Relaxed structures from a DFT study of the step Si2H6(g) → SiH3* + SiH3* (at the two atoms of one dimer (bare Si and bare Si)) on otherwise H-covered Si(001)-2×1

They can include metastable forms, forms that only their symmetry keeps from distorting, and reference structures, such as a clean host or a free molecule. Many lattices were held, and may come from another functional. Learned potentials proposed many of the starting structures, and made any amorphous part.

A slab (52 H and 114 Si atoms), relaxed in r2SCAN+rVV10 with the first 64 atoms held:
166
Lattice="15.3748 0 0 0 15.3748 0 0 0 22" pbc="T T F"
H 1.922 0.789 4.75
H 5.766 0.789 4.75
H 9.609 0.789 4.75
H 13.453 0.789 4.75
H 1.922 3.055 4.75
H 5.766 3.055 4.75
H 9.609 3.055 4.75
H 13.453 3.055 4.75
H 1.922 4.633 4.75
H 5.766 4.633 4.75
H 9.609 4.633 4.75
H 13.453 4.633 4.75
H 1.922 6.899 4.75
H 5.766 6.899 4.75
H 9.609 6.899 4.75
H 13.453 6.899 4.75
H 1.922 8.476 4.75
H 5.766 8.476 4.75
H 9.609 8.476 4.75
H 13.453 8.476 4.75
H 1.922 10.742 4.75
H 5.766 10.742 4.75
H 9.609 10.742 4.75
H 13.453 10.742 4.75
H 1.922 12.32 4.75
H 5.766 12.32 4.75
H 9.609 12.32 4.75
H 13.453 12.32 4.75
H 1.922 14.586 4.75
H 5.766 14.586 4.75
H 9.609 14.586 4.75
H 13.453 14.586 4.75
Si 1.922 1.922 5.718
Si 5.766 1.922 5.718
Si 9.609 1.922 5.718
Si 13.453 1.922 5.718
Si 1.922 5.766 5.718
Si 5.766 5.766 5.718
Si 9.609 5.766 5.718
Si 13.453 5.766 5.718
Si 1.922 9.609 5.718
Si 5.766 9.609 5.718
Si 9.609 9.609 5.718
Si 13.453 9.609 5.718
Si 1.922 13.453 5.718
Si 5.766 13.453 5.718
Si 9.609 13.453 5.718
Si 13.453 13.453 5.718
Si 0 1.922 7.077
Si 3.844 1.922 7.077
Si 7.687 1.922 7.077
Si 11.531 1.922 7.077
Si 0 5.766 7.077
Si 3.844 5.766 7.077
Si 7.687 5.766 7.077
Si 11.531 5.766 7.077
Si 0 9.609 7.077
Si 3.844 9.609 7.077
Si 7.687 9.609 7.077
Si 11.531 9.609 7.077
Si 0 13.453 7.077
Si 3.844 13.453 7.077
Si 7.687 13.453 7.077
Si 11.531 13.453 7.077
Si 3.876 0 8.434
Si 7.654 0 8.433
Si 11.564 0 8.433
Si 15.342 0 8.434
Si 3.877 3.844 8.434
Si 7.654 3.843 8.433
Si 11.565 3.843 8.433
Si 15.342 3.844 8.434
Si 3.876 7.687 8.434
Si 7.655 7.687 8.434
Si 11.564 7.687 8.434
Si 15.342 7.687 8.434
Si 3.876 11.531 8.434
Si 7.654 11.532 8.432
Si 11.565 11.531 8.432
Si 15.342 11.531 8.434
Si 1.922 0 9.707
Si 9.609 0 9.706
Si 1.922 3.844 9.707
Si 9.609 3.841 9.703
Si 1.922 7.687 9.708
Si 9.609 7.687 9.707
Si 1.922 11.53 9.707
Si 9.609 11.534 9.703
Si 5.765 0 9.874
Si 13.453 0 9.875
Si 5.766 3.844 9.875
Si 13.453 3.843 9.874
Si 5.766 7.687 9.875
Si 13.453 7.687 9.875
Si 5.766 11.531 9.874
Si 13.453 11.531 9.875
Si 1.922 1.922 11.021
Si 9.609 1.922 11.02
Si 1.922 5.765 11.022
Si 9.61 5.762 11.017
Si 1.921 9.609 11.023
Si 9.609 9.613 11.016
Si 1.922 13.453 11.021
Si 9.61 13.453 11.02
Si 5.766 1.922 11.276
Si 13.453 1.922 11.276
Si 5.766 5.766 11.276
Si 13.453 5.765 11.276
Si 5.766 9.609 11.276
Si 13.453 9.609 11.276
Si 5.766 13.453 11.276
Si 13.453 13.453 11.276
Si 0.11 1.922 12.514
Si 3.734 1.922 12.514
Si 7.798 1.922 12.513
Si 11.421 1.922 12.513
Si 0.109 5.765 12.515
Si 3.736 5.765 12.515
Si 7.801 5.764 12.51
Si 11.419 5.764 12.51
Si 0.108 9.609 12.516
Si 3.735 9.61 12.515
Si 7.801 9.61 12.509
Si 11.417 9.611 12.508
Si 0.11 13.453 12.514
Si 3.734 13.453 12.514
Si 7.798 13.453 12.513
Si 11.421 13.453 12.514
Si 0.718 0 13.731
Si 3.126 0 13.731
Si 8.406 0 13.731
Si 10.813 0 13.731
Si 0.718 3.844 13.733
Si 3.126 3.844 13.733
Si 8.406 3.843 13.733
Si 10.814 3.843 13.732
Si 0.72 7.687 13.73
Si 3.124 7.687 13.729
Si 8.404 7.687 13.735
Si 10.815 7.688 13.734
Si 0.718 11.531 13.733
Si 3.126 11.531 13.732
Si 8.405 11.531 13.732
Si 10.813 11.531 13.732
H 0.184 -0.001 15.125
H 3.66 0 15.125
H 7.871 0 15.124
H 11.348 0.001 15.124
H 0.183 3.844 15.126
H 3.661 3.844 15.126
H 7.869 3.839 15.125
H 11.35 3.837 15.125
H 0.204 7.685 15.129
H 3.641 7.688 15.128
H 0.184 11.532 15.127
H 3.661 11.532 15.126
H 7.868 11.535 15.124
H 11.35 11.533 15.125
H 6.089 7.622 15.898
Si 7.574 7.692 15.917
Si 11.656 7.696 15.913
H 13.137 7.82 15.883
H 11.295 6.436 16.612
H 7.985 8.933 16.622
H 8.098 6.523 16.669
H 11.097 8.84 16.678

A slab (52 H and 114 Si atoms), relaxed in rev-vdW-DF2 with the first 64 atoms held:
166
Lattice="15.3748 0 0 0 15.3748 0 0 0 22" pbc="T T F"
H 1.922 0.789 4.75
H 5.766 0.789 4.75
H 9.609 0.789 4.75
H 13.453 0.789 4.75
H 1.922 3.055 4.75
H 5.766 3.055 4.75
H 9.609 3.055 4.75
H 13.453 3.055 4.75
H 1.922 4.633 4.75
H 5.766 4.633 4.75
H 9.609 4.633 4.75
H 13.453 4.633 4.75
H 1.922 6.899 4.75
H 5.766 6.899 4.75
H 9.609 6.899 4.75
H 13.453 6.899 4.75
H 1.922 8.476 4.75
H 5.766 8.476 4.75
H 9.609 8.476 4.75
H 13.453 8.476 4.75
H 1.922 10.742 4.75
H 5.766 10.742 4.75
H 9.609 10.742 4.75
H 13.453 10.742 4.75
H 1.922 12.32 4.75
H 5.766 12.32 4.75
H 9.609 12.32 4.75
H 13.453 12.32 4.75
H 1.922 14.586 4.75
H 5.766 14.586 4.75
H 9.609 14.586 4.75
H 13.453 14.586 4.75
Si 1.922 1.922 5.718
Si 5.766 1.922 5.718
Si 9.609 1.922 5.718
Si 13.453 1.922 5.718
Si 1.922 5.766 5.718
Si 5.766 5.766 5.718
Si 9.609 5.766 5.718
Si 13.453 5.766 5.718
Si 1.922 9.609 5.718
Si 5.766 9.609 5.718
Si 9.609 9.609 5.718
Si 13.453 9.609 5.718
Si 1.922 13.453 5.718
Si 5.766 13.453 5.718
Si 9.609 13.453 5.718
Si 13.453 13.453 5.718
Si 0 1.922 7.077
Si 3.844 1.922 7.077
Si 7.687 1.922 7.077
Si 11.531 1.922 7.077
Si 0 5.766 7.077
Si 3.844 5.766 7.077
Si 7.687 5.766 7.077
Si 11.531 5.766 7.077
Si 0 9.609 7.077
Si 3.844 9.609 7.077
Si 7.687 9.609 7.077
Si 11.531 9.609 7.077
Si 0 13.453 7.077
Si 3.844 13.453 7.077
Si 7.687 13.453 7.077
Si 11.531 13.453 7.077
Si 3.877 0 8.444
Si 7.654 0 8.444
Si 11.564 0 8.444
Si 15.342 0 8.444
Si 3.877 3.844 8.444
Si 7.654 3.843 8.443
Si 11.565 3.843 8.443
Si 15.342 3.844 8.444
Si 3.876 7.687 8.444
Si 7.655 7.687 8.444
Si 11.564 7.687 8.444
Si 15.342 7.687 8.444
Si 3.876 11.531 8.444
Si 7.653 11.532 8.442
Si 11.565 11.532 8.443
Si 15.342 11.531 8.444
Si 1.922 0 9.727
Si 9.609 0 9.727
Si 1.922 3.844 9.727
Si 9.609 3.84 9.722
Si 1.922 7.687 9.728
Si 9.609 7.687 9.727
Si 1.922 11.531 9.727
Si 9.609 11.535 9.722
Si 5.766 0 9.892
Si 13.453 0 9.893
Si 5.766 3.843 9.892
Si 13.453 3.843 9.892
Si 5.766 7.687 9.892
Si 13.453 7.687 9.892
Si 5.766 11.531 9.892
Si 13.453 11.531 9.892
Si 9.61 5.761 11.045
Si 9.609 9.614 11.044
Si 1.922 1.922 11.051
Si 9.609 1.922 11.05
Si 1.922 5.765 11.052
Si 1.922 9.609 11.053
Si 1.922 13.453 11.051
Si 9.609 13.453 11.051
Si 5.766 1.922 11.301
Si 13.453 1.922 11.301
Si 5.766 5.765 11.3
Si 13.453 5.765 11.3
Si 5.766 9.609 11.3
Si 13.453 9.609 11.3
Si 5.766 13.453 11.301
Si 13.453 13.452 11.301
Si 7.798 5.763 12.545
Si 11.422 5.764 12.546
Si 7.797 9.611 12.545
Si 11.42 9.612 12.544
Si 0.107 1.922 12.552
Si 3.737 1.922 12.552
Si 7.795 1.922 12.552
Si 11.424 1.923 12.552
Si 0.106 5.765 12.553
Si 3.739 5.765 12.553
Si 0.105 9.609 12.553
Si 3.738 9.61 12.553
Si 0.107 13.453 12.552
Si 3.737 13.453 12.552
Si 7.795 13.452 12.552
Si 11.424 13.452 12.553
Si 0.714 0 13.783
Si 3.13 0 13.783
Si 8.401 0 13.783
Si 10.818 0 13.783
Si 0.713 3.844 13.784
Si 3.131 3.844 13.784
Si 8.401 3.844 13.784
Si 10.818 3.844 13.784
Si 0.717 7.687 13.78
Si 3.128 7.687 13.78
Si 8.4 7.687 13.779
Si 10.819 7.688 13.779
Si 0.713 11.531 13.784
Si 3.131 11.531 13.784
Si 8.4 11.53 13.784
Si 10.817 11.53 13.784
H 0.168 -0.001 15.186
H 3.676 0 15.186
H 7.855 -0.001 15.186
H 11.364 0.001 15.186
H 0.167 3.844 15.187
H 3.677 3.844 15.187
H 7.854 3.843 15.187
H 11.366 3.841 15.187
H 0.188 7.686 15.189
H 3.657 7.688 15.188
H 0.167 11.531 15.187
H 3.677 11.531 15.187
H 7.853 11.533 15.186
H 11.365 11.53 15.186
H 6.06 7.618 15.939
H 13.166 7.814 15.926
Si 7.555 7.688 15.968
Si 11.673 7.7 15.964
H 11.302 6.435 16.674
H 8.08 6.507 16.724
H 7.968 8.937 16.681
H 11.119 8.861 16.73

A slab (52 H and 114 Si atoms), relaxed in PBEsol with the first 64 atoms held:
166
Lattice="15.3748 0 0 0 15.3748 0 0 0 22" pbc="T T F"
H 1.922 0.789 4.75
H 5.766 0.789 4.75
H 9.609 0.789 4.75
H 13.453 0.789 4.75
H 1.922 3.055 4.75
H 5.766 3.055 4.75
H 9.609 3.055 4.75
H 13.453 3.055 4.75
H 1.922 4.633 4.75
H 5.766 4.633 4.75
H 9.609 4.633 4.75
H 13.453 4.633 4.75
H 1.922 6.899 4.75
H 5.766 6.899 4.75
H 9.609 6.899 4.75
H 13.453 6.899 4.75
H 1.922 8.476 4.75
H 5.766 8.476 4.75
H 9.609 8.476 4.75
H 13.453 8.476 4.75
H 1.922 10.742 4.75
H 5.766 10.742 4.75
H 9.609 10.742 4.75
H 13.453 10.742 4.75
H 1.922 12.32 4.75
H 5.766 12.32 4.75
H 9.609 12.32 4.75
H 13.453 12.32 4.75
H 1.922 14.586 4.75
H 5.766 14.586 4.75
H 9.609 14.586 4.75
H 13.453 14.586 4.75
Si 1.922 1.922 5.718
Si 5.766 1.922 5.718
Si 9.609 1.922 5.718
Si 13.453 1.922 5.718
Si 1.922 5.766 5.718
Si 5.766 5.766 5.718
Si 9.609 5.766 5.718
Si 13.453 5.766 5.718
Si 1.922 9.609 5.718
Si 5.766 9.609 5.718
Si 9.609 9.609 5.718
Si 13.453 9.609 5.718
Si 1.922 13.453 5.718
Si 5.766 13.453 5.718
Si 9.609 13.453 5.718
Si 13.453 13.453 5.718
Si 0 1.922 7.077
Si 3.844 1.922 7.077
Si 7.687 1.922 7.077
Si 11.531 1.922 7.077
Si 0 5.766 7.077
Si 3.844 5.766 7.077
Si 7.687 5.766 7.077
Si 11.531 5.766 7.077
Si 0 9.609 7.077
Si 3.844 9.609 7.077
Si 7.687 9.609 7.077
Si 11.531 9.609 7.077
Si 0 13.453 7.077
Si 3.844 13.453 7.077
Si 7.687 13.453 7.077
Si 11.531 13.453 7.077
Si 3.879 0 8.433
Si 7.653 0 8.433
Si 11.566 0 8.433
Si 15.34 0 8.433
Si 3.879 3.844 8.433
Si 7.652 3.843 8.432
Si 11.566 3.843 8.432
Si 15.34 3.844 8.433
Si 3.878 7.687 8.433
Si 7.653 7.687 8.433
Si 11.566 7.687 8.433
Si 15.34 7.687 8.433
Si 3.879 11.531 8.433
Si 7.652 11.531 8.432
Si 11.566 11.531 8.432
Si 15.34 11.531 8.433
Si 1.922 0 9.705
Si 9.609 0 9.705
Si 1.922 3.844 9.705
Si 9.609 3.842 9.703
Si 1.922 7.688 9.705
Si 9.609 7.687 9.705
Si 1.922 11.531 9.705
Si 9.609 11.533 9.702
Si 5.766 0 9.875
Si 13.453 0 9.875
Si 5.766 3.844 9.875
Si 13.453 3.844 9.875
Si 5.766 7.687 9.875
Si 13.453 7.687 9.875
Si 5.766 11.531 9.875
Si 13.453 11.531 9.875
Si 1.922 1.922 11.021
Si 9.609 1.922 11.02
Si 1.922 5.766 11.021
Si 9.609 5.763 11.018
Si 1.922 9.609 11.021
Si 9.609 9.612 11.017
Si 1.922 13.453 11.021
Si 9.609 13.453 11.021
Si 5.766 1.922 11.275
Si 13.453 1.922 11.274
Si 5.766 5.766 11.275
Si 13.453 5.766 11.274
Si 5.766 9.609 11.275
Si 13.452 9.609 11.275
Si 5.766 13.453 11.274
Si 13.453 13.453 11.275
Si 0.109 1.922 12.511
Si 3.735 1.922 12.511
Si 7.797 1.922 12.511
Si 11.422 1.923 12.511
Si 0.108 5.765 12.511
Si 3.736 5.766 12.511
Si 7.8 5.765 12.508
Si 11.42 5.766 12.508
Si 0.108 9.609 12.512
Si 3.736 9.609 12.511
Si 7.8 9.609 12.507
Si 11.418 9.609 12.507
Si 0.109 13.453 12.511
Si 3.735 13.453 12.511
Si 7.796 13.452 12.511
Si 11.422 13.453 12.511
Si 0.722 0 13.725
Si 3.122 0 13.725
Si 8.409 0 13.724
Si 10.809 0.001 13.724
Si 0.722 3.844 13.725
Si 3.122 3.844 13.725
Si 8.41 3.844 13.725
Si 10.81 3.844 13.725
Si 0.723 7.687 13.724
Si 3.121 7.687 13.724
Si 8.407 7.687 13.733
Si 10.812 7.688 13.733
Si 0.722 11.531 13.725
Si 3.122 11.531 13.725
Si 8.409 11.531 13.725
Si 10.809 11.531 13.725
H 0.188 -0.001 15.133
H 3.656 0 15.134
H 7.876 0 15.133
H 11.343 0.001 15.133
H 0.189 3.843 15.134
H 3.655 3.844 15.134
H 7.876 3.842 15.134
H 11.343 3.842 15.134
H 0.193 7.686 15.134
H 3.652 7.688 15.134
H 0.189 11.531 15.134
H 3.655 11.532 15.134
H 7.875 11.532 15.134
H 11.343 11.532 15.134
H 6.078 7.628 15.899
Si 7.577 7.693 15.919
Si 11.65 7.692 15.916
H 13.146 7.803 15.887
H 11.275 6.423 16.623
H 7.996 8.945 16.631
H 8.101 6.51 16.678
H 11.095 8.853 16.686
